Relaxed structures: Fm-3m Pt(111) on I4/mcm Ta2Ni(101)

7 cells of Pt(111) on 2 of Ta2Ni(101), with [1-21] along [1-1-1]; the film is strained by +3.6% and −0.6% in the plane and −1.8% along its normal. The learned potential PET-MAD placed the film on the substrate, for up to three pairs of terminations. DFT then relaxed up to 6 Å on each side of the interface, with the rest of the substrate held and the rest of the film rigid, and the same atoms of each slab alone.

The interface (Ni14Pt42Ta28), relaxed in r2SCAN+rVV10:
84
Lattice="4.9849 0 0 2.3413 9.691 0 0 0 38.4" pbc="T T F"
Ta 4.051 0.545 6.766
Ta 5.222 5.391 6.766
Ni 1.558 1.138 6.904
Ni 2.728 5.984 6.904
Ta 2.789 3.408 7.383
Ta 3.959 8.253 7.383
Ta 5.195 2.835 8.467
Ta 6.366 7.68 8.467
Ni 0.317 0.24 8.828
Ni 1.487 5.085 8.828
Ta 2.774 0.937 9.138
Ta 3.945 5.782 9.138
Ta 2.792 3.421 10.362
Ta 3.963 8.267 10.362
Ni 5.277 4.159 10.697
Ni 6.447 9.005 10.697
Ta 0.397 1.568 11.059
Ta 1.568 6.414 11.059
Ta 2.818 0.97 12.244
Ta 3.988 5.816 12.244
Ni 4.097 3.225 12.59
Ni 5.268 8.071 12.59
Ta 1.605 3.939 12.936
Ta 2.775 8.785 12.936
Ta 0.453 1.603 14.149
Ta 1.63 6.438 14.136
Ni 2.936 2.308 14.507
Ni 4.103 7.162 14.497
Ta 4.237 4.567 14.83
Ta 5.396 9.404 14.838
Ta 1.677 4.024 16.019
Ta 2.809 8.85 16.071
Ni 1.758 1.373 16.409
Ni 2.968 6.217 16.401
Ta 4.279 2.132 16.701
Ta 5.434 6.936 16.685
Ta 5.359 9.438 17.935
Ta 4.301 4.594 18.114
Ni 1.789 5.284 18.297
Ni 0.527 0.49 18.444
Ta 1.841 2.707 18.482
Ta 2.962 7.496 18.542
Pt 5.484 7.07 19.471
Pt 3.811 0.172 20.363
Pt 3.57 2.96 20.365
Pt 5.852 4.35 20.407
Pt 3.274 5.683 20.425
Pt 3.656 8.742 20.61
Pt 1.138 1.65 20.655
Pt 5.077 5.83 22.627
Pt 2.632 4.385 22.719
Pt 2.626 7.165 22.667
Pt 5.233 8.512 22.727
Pt 2.82 1.6 22.767
Pt 5.197 3.055 22.775
Pt 0.314 0.213 22.853
Pt 1.792 5.763 24.916
Pt 4.284 7.145 24.949
Pt 1.969 0.215 24.997
Pt 4.419 1.625 24.987
Pt 1.89 2.992 24.977
Pt 4.326 4.4 24.957
Pt 6.783 8.505 24.995
Pt 3.572 0.214 27.169
Pt 1.058 1.599 27.169
Pt 3.529 2.983 27.169
Pt 6 4.368 27.169
Pt 3.486 5.752 27.169
Pt 5.957 7.137 27.169
Pt 3.443 8.521 27.169
Pt 0.232 0.206 29.373
Pt 2.703 1.591 29.373
Pt 5.174 2.975 29.373
Pt 2.66 4.36 29.373
Pt 5.131 5.744 29.373
Pt 2.617 7.128 29.373
Pt 5.088 8.513 29.373
Pt 1.879 0.2 31.619
Pt 4.35 1.585 31.619
Pt 1.836 2.969 31.619
Pt 4.306 4.354 31.619
Pt 1.792 5.738 31.619
Pt 4.263 7.122 31.619
Pt 6.734 8.507 31.619

The strained slab of Fm-3m Pt(111) alone (Pt42), relaxed in r2SCAN+rVV10:
42
Lattice="4.9849 0 0 2.3413 9.691 0 0 0 25.6" pbc="T T F"
Pt 3.635 0.271 7.283
Pt 1.126 1.656 7.283
Pt 3.596 3.039 7.284
Pt 1.077 4.425 7.284
Pt 3.55 5.81 7.283
Pt 6.022 7.193 7.283
Pt 3.506 8.578 7.283
Pt 0.27 0.253 9.525
Pt 2.743 1.638 9.527
Pt 5.215 3.022 9.526
Pt 2.7 4.407 9.525
Pt 5.17 5.791 9.526
Pt 2.655 7.175 9.526
Pt 5.125 8.56 9.525
Pt 1.901 0.231 11.718
Pt 4.372 1.615 11.718
Pt 1.859 3 11.718
Pt 4.33 4.383 11.718
Pt 1.815 5.768 11.718
Pt 4.286 7.152 11.718
Pt 6.756 8.537 11.718
Pt 3.539 0.215 13.902
Pt 1.025 1.6 13.902
Pt 3.496 2.984 13.902
Pt 5.967 4.369 13.902
Pt 3.453 5.753 13.902
Pt 5.923 7.138 13.902
Pt 3.409 8.522 13.902
Pt 0.199 0.207 16.107
Pt 2.67 1.592 16.107
Pt 5.141 2.976 16.107
Pt 2.627 4.361 16.107
Pt 5.097 5.745 16.107
Pt 2.583 7.129 16.107
Pt 5.054 8.514 16.107
Pt 1.845 0.201 18.352
Pt 4.316 1.586 18.352
Pt 1.802 2.97 18.352
Pt 4.273 4.354 18.352
Pt 1.759 5.739 18.352
Pt 4.23 7.123 18.352
Pt 6.701 8.508 18.352

The interface (Ni14Pt42Ta28), relaxed in r2SCAN+rVV10:
84
Lattice="4.9849 0 0 2.3413 9.691 0 0 0 40.32" pbc="T T F"
Ni 1.544 1.337 7.425
Ni 2.715 6.183 7.425
Ta 2.782 3.496 7.923
Ta 3.953 8.342 7.923
Ta 5.197 2.803 8.972
Ta 6.368 7.649 8.972
Ni 0.302 0.237 9.208
Ni 1.472 5.083 9.208
Ta 2.859 0.952 9.47
Ta 4.03 5.798 9.47
Ta 2.793 3.443 10.796
Ta 3.964 8.288 10.796
Ni 5.278 4.166 11.117
Ni 6.449 9.012 11.117
Ta 0.4 1.552 11.484
Ta 1.571 6.398 11.484
Ta 2.818 0.97 12.666
Ta 3.988 5.816 12.666
Ni 4.097 3.225 13.012
Ni 5.268 8.071 13.012
Ta 1.605 3.939 13.358
Ta 2.775 8.785 13.358
Ta 0.434 1.589 14.568
Ta 1.605 6.435 14.568
Ni 2.927 2.337 14.91
Ni 4.116 7.122 14.924
Ta 5.375 9.42 15.214
Ta 4.218 4.566 15.309
Ta 2.831 8.808 16.345
Ta 1.649 3.986 16.575
Ni 1.779 1.417 16.783
Ni 2.92 6.204 16.858
Ta 4.234 2.169 17.167
Ta 5.402 6.876 17.215
Ta 5.446 9.397 18.197
Ni 0.605 0.419 18.515
Ta 4.192 4.573 18.662
Ni 1.745 5.336 18.857
Ta 2.942 7.667 18.923
Ta 1.798 2.695 19.13
Ta 4.279 1.606 20.104
Ta 5.377 6.996 20.299
Pt 4.389 9.588 20.538
Pt 5.578 4.475 20.974
Pt 2.991 6.195 21.125
Pt 3.134 3.568 21.381
Pt 6.926 8.676 21.38
Pt 1.063 2.006 21.919
Pt 3.543 1.107 22.502
Pt 5.143 6.455 22.949
Pt 2.527 5.222 23.725
Pt 4.983 3.853 23.795
Pt 2.75 7.806 23.751
Pt 5.208 8.864 24.057
Pt 0.515 0.749 24.163
Pt 2.482 2.639 24.178
Pt 4.365 2.393 26.141
Pt 4.164 5.162 26.092
Pt 1.634 6.535 26.055
Pt 4.158 7.823 26.2
Pt 6.746 9.236 26.243
Pt 1.99 0.955 26.257
Pt 1.692 3.872 26.261
Pt 3.475 0.99 28.412
Pt 0.961 2.375 28.412
Pt 3.432 3.759 28.412
Pt 5.903 5.144 28.412
Pt 3.389 6.528 28.412
Pt 5.86 7.912 28.412
Pt 3.346 9.297 28.412
Pt 5.12 0.982 30.616
Pt 2.606 2.367 30.616
Pt 5.077 3.751 30.616
Pt 2.563 5.136 30.616
Pt 5.034 6.52 30.616
Pt 2.52 7.904 30.616
Pt 4.991 9.289 30.616
Pt 1.782 0.976 32.862
Pt 4.253 2.361 32.862
Pt 1.739 3.745 32.862
Pt 4.21 5.129 32.862
Pt 1.695 6.514 32.862
Pt 4.166 7.898 32.862
Pt 6.637 9.283 32.862

The interface (Ni14Pt42Ta28), relaxed in r2SCAN+rVV10:
84
Lattice="4.9849 0 0 2.3413 9.691 0 0 0 40.32" pbc="T T F"
Ta 5.181 2.824 7.381
Ta 6.352 7.669 7.381
Ta 3.895 0.502 8.344
Ta 5.066 5.347 8.344
Ni 1.473 1.183 8.585
Ni 2.644 6.028 8.585
Ta 2.753 3.473 8.839
Ta 3.924 8.319 8.839
Ta 5.153 2.844 10.177
Ta 6.324 7.689 10.177
Ni 0.302 0.225 10.475
Ni 1.473 5.07 10.475
Ta 2.782 0.95 10.855
Ta 3.953 5.795 10.855
Ta 2.782 3.434 12.051
Ta 3.953 8.279 12.051
Ni 5.275 4.156 12.387
Ni 6.446 9.001 12.387
Ta 0.392 1.556 12.725
Ta 1.562 6.402 12.725
Ta 2.818 0.97 13.934
Ta 3.988 5.816 13.934
Ni 4.097 3.225 14.28
Ni 5.268 8.071 14.28
Ta 1.608 3.95 14.64
Ta 2.782 8.768 14.633
Ta 0.459 1.575 15.781
Ta 1.612 6.438 15.859
Ni 2.922 2.299 16.155
Ni 4.104 7.153 16.203
Ta 4.234 4.572 16.515
Ta 5.38 9.386 16.545
Ta 1.683 3.965 17.799
Ta 2.806 8.809 17.774
Ni 1.718 1.361 18.069
Ni 2.977 6.188 18.117
Ta 4.217 2.039 18.243
Ta 5.477 6.927 18.434
Ta 4.302 4.618 19.683
Ta 5.06 9.45 19.813
Ni 0.261 0.669 19.945
Ni 1.763 5.287 20.004
Pt 2.498 2.663 20.082
Pt 2.621 7.755 20.144
Pt 5.1 6.962 21.175
Pt 5.715 3.76 21.75
Pt 3.23 5.097 21.947
Pt 1.598 0.986 21.97
Pt 6.427 9.42 21.964
Pt 5.293 5.192 23.945
Pt 5.405 7.874 23.924
Pt 5.412 2.397 24.04
Pt 3.122 0.98 24.13
Pt 2.828 3.71 24.088
Pt 2.841 6.579 24.055
Pt 3.034 9.268 24.098
Pt 4.56 6.519 26.247
Pt 4.708 0.979 26.314
Pt 2.147 2.347 26.294
Pt 4.581 3.757 26.271
Pt 2.032 5.14 26.284
Pt 2.061 7.909 26.283
Pt 4.582 9.257 26.318
Pt 1.321 0.965 28.489
Pt 3.792 2.349 28.489
Pt 1.278 3.734 28.489
Pt 3.749 5.118 28.489
Pt 6.22 6.503 28.489
Pt 3.705 7.887 28.489
Pt 6.176 9.272 28.489
Pt 2.966 0.957 30.693
Pt 5.437 2.341 30.693
Pt 2.923 3.726 30.693
Pt 5.394 5.11 30.693
Pt 2.88 6.495 30.693
Pt 5.35 7.879 30.693
Pt 2.836 9.264 30.693
Pt 4.612 0.951 32.939
Pt 2.098 2.335 32.939
Pt 4.569 3.72 32.939
Pt 2.055 5.104 32.939
Pt 4.526 6.489 32.939
Pt 2.012 7.873 32.939
Pt 4.483 9.257 32.939
